Relaxed structures: I4/mmm TiGa3(101) on P-62m Pd2Si(11-21)

3 cells of TiGa3(101) on 1 of Pd2Si(11-21), with [1-3-1] along [1-213]; the film is strained by +0.4% and −0.5% in the plane and +0.3% along its normal. The learned potential PET-MAD placed the film on the substrate, for up to three pairs of terminations. DFT then relaxed up to 6 Å on each side of the interface, with the rest of the substrate held and the rest of the film rigid, and the same atoms of each slab alone.

The interface (36 Ga, 30 Pd, 15 Si and 12 Ti atoms), relaxed in r2SCAN+rVV10:
93
Lattice="7.3482 0 0 1.1853 7.252 0 0 0 38.4" pbc="T T F"
Pd 3.294 4.772 6.949
Si 1.781 6.554 6.968
Pd 0.491 1.673 7.388
Pd 5.068 2.697 7.446
Pd 6.81 7.051 7.387
Si 2.594 2.686 7.881
Si 5.468 5.139 7.885
Pd 2.8 0.049 7.951
Pd 8.032 4.501 7.951
Si 6.159 1.412 9.143
Pd 1.56 6.815 9.365
Pd 3.362 4.684 9.733
Pd 3.813 1.872 9.81
Pd 6.072 3.798 9.812
Pd 1.058 2.214 10.128
Pd 6.182 6.566 10.126
Si 0.815 4.803 10.434
Si 3.668 7.224 10.433
Pd 6.097 1.472 11.619
Si 4.502 3.35 11.59
Pd 2.167 3.806 12.143
Pd 4.428 5.727 12.143
Pd 1.725 6.617 12.091
Pd 3.401 1.258 12.53
Pd 6.744 4.097 12.537
Si 0.842 1.892 12.731
Si 6.532 6.726 12.731
Pd 4.432 3.43 14.01
Si 2.863 5.276 14.003
Pd 6.232 1.331 14.445
Pd 1.581 0.401 14.473
Pd 7.882 5.764 14.477
Pd 1.778 3.219 14.936
Pd 5.074 6.012 14.936
Si 3.699 1.401 15.064
Si 6.552 3.837 15.071
Si 7.292 0.078 16.304
Pd 2.761 5.411 16.564
Pd 4.522 3.321 16.841
Pd 4.979 0.492 16.884
Pd 7.246 2.426 16.89
Pd 2.171 0.872 17.109
Pd 7.347 5.257 17.121
Si 2.044 3.333 17.549
Si 4.93 5.77 17.546
Ga 1.798 6.551 18.735
Ga 3.846 1.705 18.811
Ga 6.233 3.74 18.811
Ti 3.623 4.394 19.515
Ti 0.955 1.989 19.588
Ti 6.428 6.639 19.587
Ga 0.969 4.647 20.377
Ga 3.804 7.054 20.38
Ga 5.536 2.143 20.61
Ga 7.248 0.128 21.232
Ga 2.824 2.553 21.311
Ga 5.569 4.886 21.311
Ga 4.506 0.396 22.228
Ga 7.428 2.88 22.227
Ga 2.871 5.28 22.176
Ti 1.789 0.78 23.027
Ti 7.486 5.622 23.028
Ti 4.66 3.174 23.09
Ga 6.433 1.091 23.916
Ga 1.939 3.536 23.933
Ga 4.744 5.919 23.933
Ga 3.713 1.406 24.793
Ga 6.557 3.823 24.793
Ga 2.054 6.24 24.793
Ga 0.993 1.728 25.658
Ga 3.837 4.146 25.658
Ga 6.682 6.563 25.658
Ti 5.619 2.048 26.522
Ti 1.115 4.465 26.522
Ti 3.959 6.882 26.522
Ga 2.899 2.367 27.376
Ga 5.744 4.784 27.376
Ga 1.24 7.201 27.376
Ga 4.698 0.249 28.247
Ga 7.543 2.666 28.247
Ga 3.039 5.083 28.247
Ga 1.983 0.562 29.026
Ga 4.828 2.98 29.026
Ga 7.672 5.397 29.026
Ti 6.608 0.884 29.998
Ti 2.104 3.301 29.998
Ti 4.949 5.719 29.998
Ga 4.01 1.062 30.9
Ga 6.855 3.48 30.9
Ga 2.351 5.897 30.9
Ga 1.536 1.085 31.533
Ga 4.381 3.502 31.533
Ga 7.225 5.919 31.533

The strained slab of I4/mmm TiGa3(101) alone (36 Ga and 12 Ti atoms), relaxed in r2SCAN+rVV10:
48
Lattice="7.3482 0 0 1.1853 7.252 0 0 0 25.92" pbc="T T F"
Ga 3.434 1.741 6.551
Ga 6.279 4.159 6.551
Ga 1.775 6.576 6.551
Ti 0.886 1.857 7.42
Ti 3.731 4.274 7.42
Ti 6.575 6.691 7.42
Ga 5.542 2.142 7.988
Ga 1.039 4.56 7.988
Ga 3.883 6.977 7.988
Ga 7.341 0.025 9.107
Ga 2.837 2.443 9.107
Ga 5.682 4.86 9.107
Ga 4.568 0.407 9.935
Ga 7.412 2.825 9.935
Ga 2.909 5.242 9.935
Ti 1.84 0.734 10.847
Ti 4.685 3.151 10.847
Ti 7.529 5.568 10.847
Ga 6.446 1.08 11.679
Ga 1.942 3.497 11.679
Ga 4.787 5.915 11.679
Ga 3.74 1.379 12.572
Ga 6.585 3.796 12.572
Ga 2.081 6.214 12.572
Ga 1.02 1.702 13.437
Ga 3.865 4.119 13.437
Ga 6.709 6.536 13.437
Ti 5.646 2.021 14.301
Ti 1.142 4.438 14.301
Ti 3.987 6.856 14.301
Ga 2.927 2.34 15.155
Ga 5.771 4.757 15.155
Ga 1.268 7.175 15.155
Ga 4.726 0.222 16.026
Ga 7.57 2.639 16.026
Ga 3.066 5.057 16.026
Ga 2.011 0.536 16.805
Ga 4.855 2.953 16.805
Ga 7.7 5.37 16.805
Ti 6.636 0.857 17.777
Ti 2.132 3.275 17.777
Ti 4.977 5.692 17.777
Ga 4.038 1.036 18.679
Ga 6.882 3.453 18.679
Ga 2.379 5.87 18.679
Ga 1.564 1.058 19.312
Ga 4.408 3.475 19.312
Ga 7.253 5.893 19.312

The interface (36 Ga, 30 Pd, 15 Si and 12 Ti atoms), relaxed in r2SCAN+rVV10:
93
Lattice="7.3482 0 0 1.1853 7.252 0 0 0 38.4" pbc="T T F"
Pd 3.294 4.772 6.928
Si 1.781 6.554 6.947
Pd 0.491 1.673 7.366
Pd 5.068 2.697 7.425
Pd 6.81 7.051 7.365
Pd 2.8 0.049 7.93
Si 2.594 2.686 7.86
Pd 8.032 4.501 7.929
Si 5.468 5.139 7.864
Si 6.159 1.412 9.121
Pd 1.56 6.815 9.344
Pd 3.362 4.684 9.711
Pd 3.813 1.872 9.788
Pd 6.072 3.798 9.791
Pd 1.058 2.214 10.106
Pd 6.182 6.566 10.104
Si 0.815 4.803 10.412
Si 3.668 7.224 10.411
Pd 6.097 1.472 11.597
Si 4.502 3.35 11.568
Pd 2.167 3.806 12.122
Pd 4.428 5.727 12.122
Pd 1.725 6.617 12.07
Pd 3.404 1.272 12.527
Pd 6.73 4.097 12.528
Si 0.828 1.902 12.71
Si 6.524 6.741 12.71
Si 2.837 5.311 13.895
Pd 4.414 3.456 14.055
Pd 6.213 1.331 14.402
Pd 1.578 0.438 14.492
Pd 7.849 5.764 14.492
Pd 1.702 3.204 14.847
Pd 5.099 6.097 14.841
Si 3.699 1.404 15.067
Si 6.556 3.826 15.063
Si 7.296 0.062 16.244
Pd 2.782 5.378 16.31
Pd 5.002 0.469 16.862
Pd 7.261 2.393 16.86
Pd 4.512 3.33 17.001
Pd 2.147 0.751 17.281
Pd 7.45 5.254 17.281
Si 1.991 3.442 17.592
Si 4.817 5.842 17.593
Ga 2.053 6.233 18.65
Ga 3.868 1.587 18.797
Ga 6.34 3.692 18.794
Ga 0.96 1.702 19.462
Ga 3.802 4.172 19.526
Ga 6.7 6.58 19.462
Ti 1.161 4.366 20.274
Ti 4.037 6.809 20.275
Ti 5.698 1.943 20.519
Ga 2.899 2.307 21.238
Ga 5.79 4.763 21.238
Ga 1.271 7.152 21.189
Ga 3.007 5.108 22.102
Ga 4.654 0.226 22.151
Ga 7.56 2.695 22.151
Ga 2.001 0.525 22.947
Ga 4.833 2.961 22.943
Ga 7.693 5.363 22.947
Ti 6.637 0.836 23.789
Ti 2.143 3.263 23.816
Ti 4.967 5.663 23.815
Ga 3.918 1.157 24.692
Ga 6.762 3.574 24.692
Ga 2.259 5.992 24.692
Ga 1.192 1.477 25.554
Ga 4.037 3.894 25.554
Ga 6.881 6.312 25.554
Ga 5.82 1.8 26.418
Ga 1.317 4.217 26.418
Ga 4.161 6.634 26.418
Ti 3.098 2.117 27.255
Ti 5.943 4.534 27.255
Ti 1.439 6.952 27.255
Ga 4.883 0.021 28.163
Ga 7.727 2.438 28.163
Ga 3.223 4.856 28.163
Ga 2.132 0.375 28.98
Ga 4.977 2.792 28.98
Ga 7.821 5.209 28.98
Ga 6.744 0.712 29.972
Ga 2.24 3.129 29.972
Ga 5.084 5.547 29.972
Ti 4.064 0.982 30.678
Ti 6.908 3.399 30.678
Ti 2.404 5.816 30.678
Ga 1.434 1.195 31.519
Ga 4.278 3.612 31.519
Ga 7.123 6.03 31.519

The strained slab of I4/mmm TiGa3(101) alone (36 Ga and 12 Ti atoms), relaxed in r2SCAN+rVV10:
48
Lattice="7.3482 0 0 1.1853 7.252 0 0 0 25.92" pbc="T T F"
Ga 3.333 1.845 6.545
Ga 6.176 4.266 6.545
Ga 1.672 6.682 6.545
Ga 0.884 1.847 7.187
Ga 3.727 4.263 7.187
Ga 6.571 6.682 7.187
Ti 5.645 2.009 8.104
Ti 1.14 4.426 8.104
Ti 3.985 6.842 8.104
Ga 2.926 2.325 9.078
Ga 5.77 4.743 9.078
Ga 1.266 7.16 9.078
Ga 4.706 0.23 9.854
Ga 7.551 2.647 9.854
Ga 3.047 5.064 9.854
Ga 2.013 0.518 10.732
Ga 4.858 2.935 10.732
Ga 7.702 5.352 10.732
Ti 6.628 0.85 11.604
Ti 2.125 3.267 11.604
Ti 4.969 5.684 11.604
Ga 3.915 1.164 12.483
Ga 6.76 3.581 12.483
Ga 2.256 5.998 12.483
Ga 1.189 1.484 13.345
Ga 4.034 3.901 13.345
Ga 6.878 6.318 13.345
Ga 5.818 1.806 14.21
Ga 1.314 4.223 14.21
Ga 4.159 6.641 14.21
Ti 3.096 2.123 15.046
Ti 5.94 4.541 15.046
Ti 1.436 6.958 15.046
Ga 4.88 0.028 15.954
Ga 7.724 2.445 15.954
Ga 3.221 4.862 15.954
Ga 2.13 0.381 16.772
Ga 4.974 2.799 16.772
Ga 7.819 5.216 16.772
Ga 6.741 0.719 17.763
Ga 2.237 3.136 17.763
Ga 5.082 5.553 17.763
Ti 4.061 0.988 18.47
Ti 6.905 3.406 18.47
Ti 2.402 5.823 18.47
Ga 1.431 1.201 19.311
Ga 4.276 3.619 19.311
Ga 7.12 6.036 19.311
